Relaxed structures from a DFT study of gaseous Ti(MeCp)Cl3; name: trichloro(methylcyclopentadienyl)titanium

They can include metastable forms and fragments. An ion may have rearranged or come apart. Learned potentials proposed many of the starting structures.

The neutral form of Ti(MeCp)Cl3 (6 C, 3 Cl, 7 H and 1 Ti atoms, singlet), relaxed in ωB97X-D3(BJ):
17
pbc="F F F"
Ti -0.505 -1.243 0.549
C -0.68 1.073 0.417
C 0.191 0.641 -0.621
C -0.061 0.741 -2.096
C 1.336 0.073 0.005
C 1.157 0.129 1.406
C -0.095 0.748 1.662
H -1.663 1.518 0.269
H 0.327 1.696 -2.486
H 0.437 -0.079 -2.633
H -1.138 0.693 -2.312
H 2.174 -0.388 -0.515
H 1.829 -0.285 2.156
H -0.548 0.891 2.642
Cl -0.568 -2.281 2.499
Cl -2.615 -1.211 -0.12
Cl 0.423 -2.716 -0.82

The cation of Ti(MeCp)Cl3 (6 C, 3 Cl, 7 H and 1 Ti atoms, charge +1, doublet), relaxed in ωB97X-D3(BJ):
17
pbc="F F F"
Ti -0.58 -1.396 0.54
C -0.739 1.015 0.42
C 0.169 0.605 -0.638
C -0.035 0.791 -2.089
C 1.324 -0.005 -0.001
C 1.175 0.122 1.371
C -0.125 0.764 1.635
H -1.708 1.488 0.263
H 0.391 1.773 -2.376
H 0.493 0.023 -2.673
H -1.103 0.809 -2.349
H 2.177 -0.432 -0.529
H 1.886 -0.191 2.138
H -0.519 0.993 2.627
Cl -0.531 -2.186 2.536
Cl -2.634 -1.349 -0.108
Cl 0.359 -2.825 -0.768

The anion of Ti(MeCp)Cl3 (6 C, 3 Cl, 7 H and 1 Ti atoms, charge -1, doublet), relaxed in ωB97X-D3(BJ):
17
pbc="F F F"
Ti -0.448 -1.271 0.542
C -0.659 1.117 0.437
C 0.202 0.665 -0.603
C -0.071 0.739 -2.079
C 1.352 0.104 0.019
C 1.178 0.176 1.424
C -0.068 0.814 1.679
H -1.656 1.531 0.288
H 0.242 1.712 -2.497
H 0.47 -0.059 -2.611
H -1.144 0.601 -2.276
H 2.177 -0.381 -0.503
H 1.844 -0.245 2.177
H -0.523 0.954 2.66
Cl -0.614 -2.361 2.587
Cl -2.649 -1.202 -0.306
Cl 0.366 -2.893 -0.938

The neutral form of Ti(MeCp)Cl2 (6 C, 2 Cl, 7 H and 1 Ti atoms, doublet), relaxed in ωB97X-D3(BJ):
16
pbc="F F F"
Ti -0.494 -1.395 0.594
C -1.043 0.616 -0.394
C 0.303 0.75 0.048
C 0.811 1.715 1.079
C 1.075 -0.204 -0.663
C 0.223 -0.915 -1.548
C -1.088 -0.398 -1.391
H -1.892 1.195 -0.029
H 1.131 2.652 0.594
H 0.029 1.964 1.811
H 1.669 1.296 1.622
H 2.139 -0.39 -0.51
H 0.519 -1.725 -2.215
H -1.982 -0.755 -1.899
Cl 0.796 -1.568 2.416
Cl -2.198 -2.837 0.486

The cation of Ti(MeCp)Cl2 (6 C, 2 Cl, 7 H and 1 Ti atoms, charge +1, singlet), relaxed in ωB97X-D3(BJ):
16
pbc="F F F"
Ti -1.361 0.182 -0.697
C 0.825 0.854 -0.517
C 0.494 0.043 0.614
C 0.45 0.489 2.045
C 0.211 -1.271 0.128
C 0.309 -1.253 -1.282
C 0.691 0.067 -1.682
H 1.073 1.916 -0.485
H 0.209 1.559 2.131
H 1.446 0.338 2.494
H -0.27 -0.098 2.633
H -0.095 -2.122 0.738
H 0.103 -2.093 -1.949
H 0.829 0.413 -2.709
Cl -2.942 -1.194 -0.214
Cl -1.971 2.169 -1.248

The anion of Ti(MeCp)Cl2 (6 C, 2 Cl, 7 H and 1 Ti atoms, charge -1, triplet), relaxed in ωB97X-D3(BJ):
16
pbc="F F F"
Ti -0.179 -1.334 0.899
C -1.172 0.461 -0.304
C 0.201 0.794 -0.168
C 0.758 1.973 0.582
C 0.957 -0.195 -0.852
C 0.051 -1.136 -1.419
C -1.269 -0.729 -1.079
H -2.004 1.022 0.126
H 0.861 2.852 -0.079
H 0.105 2.246 1.424
H 1.746 1.738 1.005
H 2.046 -0.225 -0.917
H 0.32 -2.03 -1.982
H -2.187 -1.259 -1.334
Cl 0.612 -0.562 3.02
Cl -0.847 -3.616 1.077
